Relaxed structures: P63/mmc Ti(0001) on P-3m1 CaI2(0001)

9 cells of Ti(0001) on 4 of CaI2(0001), with [2-1-10] along [11-20]; the film is strained by +1.8% and +1.8% in the plane and −1.1% along its normal. The learned potential PET-MAD placed the film on the substrate, for up to three pairs of terminations. DFT then relaxed up to 6 Å on each side of the interface, with the rest of the substrate held and the rest of the film rigid, and the same atoms of each slab alone.

The interface (Ca12I24Ti45), relaxed in r2SCAN+rVV10:
81
Lattice="8.9453 0 0 -4.4726 7.7468 0 0 0 43.2" pbc="T T F"
I 2.234 1.289 7.364
I 6.707 1.289 7.364
I -0.002 5.162 7.364
I 4.471 5.162 7.364
Ca 2.233 3.868 9.13
Ca 6.705 3.868 9.13
Ca -0.004 7.742 9.13
Ca 4.469 7.742 9.13
I -0.001 2.583 10.907
I 4.472 2.583 10.907
I -2.237 6.456 10.907
I 2.236 6.456 10.907
I 2.236 1.291 14.371
I 6.709 1.291 14.371
I 0 5.165 14.371
I 4.473 5.165 14.371
Ca 0 0 16.15
Ca 4.473 0 16.15
Ca -2.236 3.873 16.15
Ca 2.236 3.873 16.15
I 0 2.582 17.929
I 4.473 2.582 17.929
I -2.236 6.456 17.929
I 2.236 6.456 17.929
I 2.269 1.413 21.072
I 6.71 1.405 21.194
I -0.151 4.761 21.482
I 4.652 4.77 21.474
Ca 4.52 7.6 22.431
Ca -0.006 7.574 22.474
Ca 2.256 3.979 23.265
Ca 6.724 3.68 23.962
I 2.286 6.742 24.47
I 0.327 2.033 24.613
I 4.175 2.025 24.619
I -2.241 6.707 24.57
Ti 2.247 2.826 26.812
Ti 0.758 5.402 26.844
Ti 3.729 0.243 26.889
Ti 0.76 0.259 26.881
Ti 3.715 5.38 26.857
Ti 6.688 0.315 27.015
Ti -0.847 2.906 27.007
Ti 5.332 2.907 27.011
Ti -2.231 5.264 27.004
Ti 2.231 1.112 29.071
Ti 5.16 1.125 29.119
Ti 8.242 1.118 29.107
Ti 0.768 3.71 29.058
Ti 3.702 3.712 29.067
Ti -0.716 6.269 29.062
Ti 2.23 6.252 29.075
Ti 5.176 6.271 29.055
Ti 6.713 3.659 29.255
Ti 0.746 0.249 31.396
Ti 3.727 0.249 31.396
Ti 6.709 0.249 31.396
Ti -0.745 2.831 31.396
Ti 2.236 2.831 31.396
Ti 5.218 2.831 31.396
Ti -2.236 5.414 31.396
Ti 0.746 5.414 31.396
Ti 3.727 5.414 31.396
Ti 2.237 1.109 33.731
Ti 5.219 1.109 33.731
Ti 8.201 1.109 33.731
Ti 0.746 3.691 33.731
Ti 3.728 3.691 33.731
Ti 6.71 3.691 33.731
Ti -0.745 6.273 33.731
Ti 2.237 6.273 33.731
Ti 5.219 6.273 33.731
Ti 0.735 0.251 35.877
Ti 3.717 0.251 35.877
Ti 6.699 0.251 35.877
Ti -0.755 2.833 35.877
Ti 2.226 2.833 35.877
Ti 5.208 2.833 35.877
Ti -2.246 5.416 35.877
Ti 0.736 5.416 35.877
Ti 3.717 5.416 35.877

The strained slab of P63/mmc Ti(0001) alone (Ti45), relaxed in r2SCAN+rVV10:
45
Lattice="8.9453 0 0 -4.4726 7.7468 0 0 0 22.4" pbc="T T F"
Ti 0.743 0.256 6.746
Ti 3.725 0.256 6.746
Ti 6.707 0.256 6.746
Ti -0.748 2.838 6.746
Ti 2.234 2.838 6.746
Ti 5.216 2.838 6.746
Ti -2.238 5.421 6.746
Ti 0.743 5.421 6.746
Ti 3.725 5.421 6.746
Ti 2.247 1.11 8.874
Ti 5.229 1.11 8.874
Ti 8.211 1.11 8.874
Ti 0.756 3.692 8.874
Ti 3.738 3.692 8.874
Ti 6.72 3.692 8.874
Ti -0.734 6.274 8.874
Ti 2.247 6.274 8.874
Ti 5.229 6.274 8.874
Ti 0.764 0.244 11.196
Ti 3.745 0.244 11.196
Ti 6.727 0.244 11.196
Ti -0.727 2.826 11.196
Ti 2.255 2.826 11.196
Ti 5.236 2.826 11.196
Ti -2.218 5.409 11.196
Ti 0.764 5.409 11.196
Ti 3.746 5.409 11.196
Ti 2.255 1.104 13.531
Ti 5.237 1.104 13.531
Ti 8.219 1.104 13.531
Ti 0.764 3.686 13.531
Ti 3.746 3.686 13.531
Ti 6.728 3.686 13.531
Ti -0.726 6.269 13.531
Ti 2.255 6.269 13.531
Ti 5.237 6.269 13.531
Ti 0.754 0.246 15.677
Ti 3.736 0.246 15.677
Ti 6.717 0.246 15.677
Ti -0.737 2.828 15.677
Ti 2.245 2.828 15.677
Ti 5.226 2.828 15.677
Ti -2.228 5.411 15.677
Ti 0.754 5.411 15.677
Ti 3.735 5.411 15.677
